Relaxed structures from a DFT study of these cases:
- the reaction Al* + F* + HBr(g) → AlBr* + HF(g) at a top Al atom (originally bonded to 3 F and 3 O) on fluorinated α-Al2O3(0001), with 10.2 F per nm²
- the reaction AlBr* + 2 F* → Al vacancy + AlF2Br(g) at a top Al atom (originally bonded to 3 F and 3 O) on fluorinated α-Al2O3(0001), with 10.2 F per nm²
- the reaction Al* + 3 F* → Al vacancy + AlF3(g) at a top Al atom (originally bonded to 3 F and 3 O) on fluorinated α-Al2O3(0001), with 10.2 F per nm²
- the reaction Al* + 3 F* + HBr(g) → Al vacancy + AlF2Br(g) + HF(g) at a top Al atom (originally bonded to 3 F and 3 O) on fluorinated α-Al2O3(0001), with 10.2 F per nm²
- gaseous AlF2Br
- the reaction Al* + F* + SiBr4(g) → AlBr* + SiFBr3(g) at a top Al atom (originally bonded to 3 F and 3 O) on fluorinated α-Al2O3(0001), with 10.2 F per nm²
- the reaction Al* + 3 F* + SiBr4(g) → Al vacancy + AlF2Br(g) + SiFBr3(g) at a top Al atom (originally bonded to 3 F and 3 O) on fluorinated α-Al2O3(0001), with 10.2 F per nm²
- a top Al atom (originally bonded to 3 F and 3 O) carrying 1 Br (the surface has 1 F fewer) on fluorinated α-Al2O3(0001), with 10.2 F per nm²

They can include metastable forms and reference structures, such as a clean host or a free molecule. Learned potentials proposed many of the starting structures, and made any amorphous part.

A slab (Al55F25O70), relaxed in r2SCAN+rVV10 with the first 42 atoms held:
150
Lattice="12.5758 0 0 -6.2879 10.891 0 0 0 30" pbc="T T F"
F 8.126 1.446 6.001
F 3.639 3.002 6.001
F -0.848 4.56 6
F 7.23 6.113 6.001
F 2.74 7.672 6
F -1.755 9.225 6
F 6.331 10.783 6
Al 0.031 0.167 7.603
Al 8.114 1.724 7.604
Al 3.624 3.28 7.603
Al -0.867 4.836 7.604
Al 7.217 6.391 7.604
Al 2.726 7.947 7.604
Al -1.766 9.503 7.603
F 8.436 0.029 8.319
F 3.944 1.584 8.319
F -0.547 3.14 8.318
F 7.538 4.697 8.318
F 3.046 6.253 8.318
F -1.445 7.808 8.318
F 6.639 9.364 8.318
O 11.106 0.622 8.385
O 1.325 1.072 8.357
O 6.614 2.178 8.385
O 9.409 2.628 8.357
O 2.123 3.734 8.385
O 4.918 4.184 8.357
O -2.368 5.29 8.385
O 0.427 5.74 8.357
O 5.716 6.846 8.385
O -4.065 7.295 8.357
O 1.225 8.402 8.385
O 4.02 8.852 8.357
O -3.267 9.957 8.384
O -0.472 10.407 8.357
Al 5.508 1.033 9.221
Al 1.017 2.589 9.221
Al 9.102 4.145 9.221
Al 4.61 5.701 9.221
Al 0.118 7.257 9.221
Al -4.372 8.813 9.221
Al 3.712 10.369 9.221
Al 2.659 0.469 9.544
Al 10.752 2.028 9.538
Al 6.257 3.584 9.542
Al 1.759 5.137 9.543
Al -2.727 6.691 9.542
Al 5.358 8.251 9.543
Al 0.868 9.805 9.543
O 4.288 0.112 10.484
O 6.81 0.526 10.484
O 9.615 0.898 10.455
O -0.204 1.669 10.459
O 2.331 2.08 10.483
O 5.115 2.454 10.475
O 7.874 3.229 10.456
O 10.406 3.643 10.482
O 0.622 4.012 10.465
O 3.397 4.775 10.474
O 5.914 5.193 10.502
O 8.714 5.576 10.471
O -1.099 6.333 10.469
O 1.426 6.744 10.483
O 4.225 7.119 10.471
O 6.984 7.89 10.462
O -3.066 8.307 10.481
O -0.272 8.681 10.473
O 2.494 9.44 10.463
O 5.019 9.862 10.49
O -4.763 10.237 10.471
Al 0.01 0.02 11.325
Al 8.107 1.572 11.261
Al 3.604 3.119 11.269
Al -0.889 4.674 11.317
Al 7.207 6.249 11.313
Al 2.71 7.78 11.292
Al -1.788 9.336 11.293
Al 5.357 1.029 11.844
Al 0.85 2.592 11.816
Al 8.994 4.149 11.82
Al 4.491 5.696 11.832
Al -0.029 7.238 11.822
Al -4.499 8.826 11.797
Al 3.598 10.365 11.812
O 8.352 0.124 12.612
O 11.164 0.505 12.629
O 1.099 0.96 12.624
O 6.646 2.051 12.638
O 9.168 2.492 12.604
O 2.152 3.643 12.6
O 7.487 4.826 12.638
O -2.308 5.186 12.631
O 1.278 8.267 12.616
O 3.793 8.698 12.636
O 6.567 9.46 12.647
O -3.198 9.846 12.637
O 3.874 1.68 12.738
O -0.645 3.249 12.656
O 4.71 4.004 12.679
O 0.209 5.598 12.652
O 2.976 6.354 12.66
O 5.774 6.729 12.654
O 8.287 7.209 12.664
O -1.527 7.911 12.666
O -0.682 10.268 12.675
Al 6.419 3.694 13.538
Al 0.962 9.854 13.518
Al 10.784 2.079 13.62
Al 1.808 5.258 13.582
Al 5.399 8.367 13.568
Al 2.628 0.543 13.657
Al -2.682 6.756 13.651
Al 7.994 1.52 13.83
Al 3.394 3.137 13.816
Al -1.043 4.657 13.92
Al 7.108 6.209 13.937
Al 2.601 7.798 13.905
Al -1.851 9.344 13.864
Al 12.502 0.007 13.957
F 6.901 0.353 14.643
O 5.963 5.038 14.725
F 8.661 5.855 14.739
O 1.493 6.659 14.75
O 2.274 9.338 14.723
O 5.023 9.773 14.711
F -2.229 10.829 14.73
O -0.404 1.549 14.767
O 2.423 2.018 14.772
O 7.59 2.983 14.77
O 10.47 3.526 14.753
F 0.573 4.129 14.804
O 3.185 4.619 14.755
O -1.284 6.202 14.767
F 4.15 7.226 14.812
O 6.721 7.74 14.802
O -2.947 8.255 14.794
F -0.319 8.827 14.798
O -4.803 10.457 14.799
O 9.469 1.205 14.889
Al -4.542 8.8 15.059
Al 0.89 2.422 15.53
Al 4.475 5.532 15.498
Al -0.012 7.118 15.518
Al 3.528 10.373 15.46
Al 9.12 2.949 15.685
F 0.873 2.683 17.14
F 4.486 5.766 17.111
F -0.053 7.404 17.123
F 3.554 10.391 17.1
F 9.061 3.153 17.3

A slab (Al55F25O70), relaxed in r2SCAN+rVV10 with the first 42 atoms held:
150
Lattice="12.5758 0 0 -6.2879 10.891 0 0 0 30" pbc="T T F"
F 8.126 1.446 6.001
F 3.639 3.002 6.001
F -0.848 4.56 6
F 7.23 6.113 6.001
F 2.74 7.672 6
F -1.755 9.225 6
F 6.331 10.783 6
Al 0.031 0.167 7.603
Al 8.114 1.724 7.604
Al 3.624 3.28 7.603
Al -0.867 4.836 7.604
Al 7.217 6.391 7.604
Al 2.726 7.947 7.604
Al -1.766 9.503 7.603
F 8.436 0.029 8.319
F 3.944 1.584 8.319
F -0.547 3.14 8.318
F 7.538 4.697 8.318
F 3.046 6.253 8.318
F -1.445 7.808 8.318
F 6.639 9.364 8.318
O 11.106 0.622 8.385
O 1.325 1.072 8.357
O 6.614 2.178 8.385
O 9.409 2.628 8.357
O 2.123 3.734 8.385
O 4.918 4.184 8.357
O -2.368 5.29 8.385
O 0.427 5.74 8.357
O 5.716 6.846 8.385
O -4.065 7.295 8.357
O 1.225 8.402 8.385
O 4.02 8.852 8.357
O -3.267 9.957 8.384
O -0.472 10.407 8.357
Al 5.508 1.033 9.221
Al 1.017 2.589 9.221
Al 9.102 4.145 9.221
Al 4.61 5.701 9.221
Al 0.118 7.257 9.221
Al -4.372 8.813 9.221
Al 3.712 10.369 9.221
Al 10.76 2.032 9.538
Al 6.245 3.583 9.549
Al 1.767 5.131 9.543
Al -2.731 6.687 9.536
Al 5.363 8.253 9.54
Al 0.87 9.809 9.532
Al 2.661 0.477 9.553
O 4.305 0.1 10.492
O 6.813 0.528 10.491
O 9.619 0.903 10.455
O -0.2 1.675 10.457
O 2.334 2.085 10.479
O 5.126 2.451 10.495
O 7.866 3.233 10.461
O 10.406 3.65 10.468
O 0.627 4.013 10.47
O 3.39 4.781 10.465
O 5.915 5.199 10.484
O 8.704 5.578 10.476
O -1.102 6.331 10.467
O 1.424 6.742 10.471
O 4.229 7.126 10.463
O 6.991 7.887 10.467
O -3.069 8.293 10.485
O -0.273 8.694 10.478
O 2.493 9.448 10.466
O 5.025 9.865 10.49
O -4.753 10.233 10.475
Al 8.109 1.582 11.25
Al 0.02 0.033 11.328
Al 3.594 3.124 11.332
Al -0.889 4.651 11.305
Al 7.183 6.236 11.307
Al 2.722 7.773 11.277
Al -1.806 9.331 11.281
Al 0.875 2.6 11.839
Al 8.958 4.185 11.818
Al 4.48 5.689 11.827
Al -0.022 7.206 11.791
Al -4.497 8.822 11.802
Al 3.633 10.389 11.808
Al 5.369 1.065 11.868
O 8.352 0.181 12.595
O 11.195 0.512 12.621
O 1.104 0.954 12.621
O 9.219 2.545 12.569
O 2.182 3.625 12.637
O 4.698 4.052 12.633
O -2.313 5.204 12.62
O 0.214 5.59 12.645
O 5.765 6.753 12.632
O 1.289 8.231 12.552
O 3.776 8.721 12.642
O 6.577 9.453 12.647
O -3.163 9.835 12.633
O 3.854 1.668 12.688
O 6.686 2.02 12.734
O -0.64 3.248 12.672
O 7.441 4.809 12.672
O 2.976 6.371 12.653
O 8.302 7.184 12.688
O -1.49 7.938 12.655
O -0.618 10.322 12.778
Al 1.033 9.812 13.286
Al 2.633 0.573 13.649
Al 1.844 5.234 13.585
Al -2.635 6.786 13.584
Al 5.395 8.374 13.566
Al 10.797 2.077 13.711
Al 6.26 3.655 13.694
Al 8.185 1.739 13.808
Al 3.531 3.11 13.942
Al -0.998 4.668 13.89
Al 7.066 6.215 13.896
Al 2.585 7.8 13.904
Al -1.834 9.351 13.895
Al 12.507 0.013 13.961
O 2.157 9.41 14.647
O 9.521 1.096 14.737
O -1.302 6.206 14.747
O 1.464 6.683 14.727
O 5.025 9.761 14.706
F -2.235 10.826 14.748
O -0.389 1.554 14.793
O 2.402 2.014 14.77
F 5.071 2.734 14.756
O 7.673 3.107 14.79
O 10.461 3.589 14.757
F 0.569 4.147 14.815
O 3.165 4.668 14.761
O 5.958 5.142 14.769
F 8.649 5.706 14.808
F 4.119 7.275 14.82
O 6.738 7.737 14.789
O -2.959 8.221 14.772
O -4.794 10.456 14.788
F -0.37 8.823 14.868
Al -4.54 8.805 15.051
Al 3.506 10.373 15.401
Al 0.905 2.439 15.544
Al 4.446 5.557 15.536
Al -0.032 7.122 15.523
Al 8.97 3.999 15.555
F 3.44 10.263 17.037
F 4.427 5.838 17.141
F -0.073 7.321 17.14
F 0.876 2.716 17.152
F 8.922 4.331 17.151
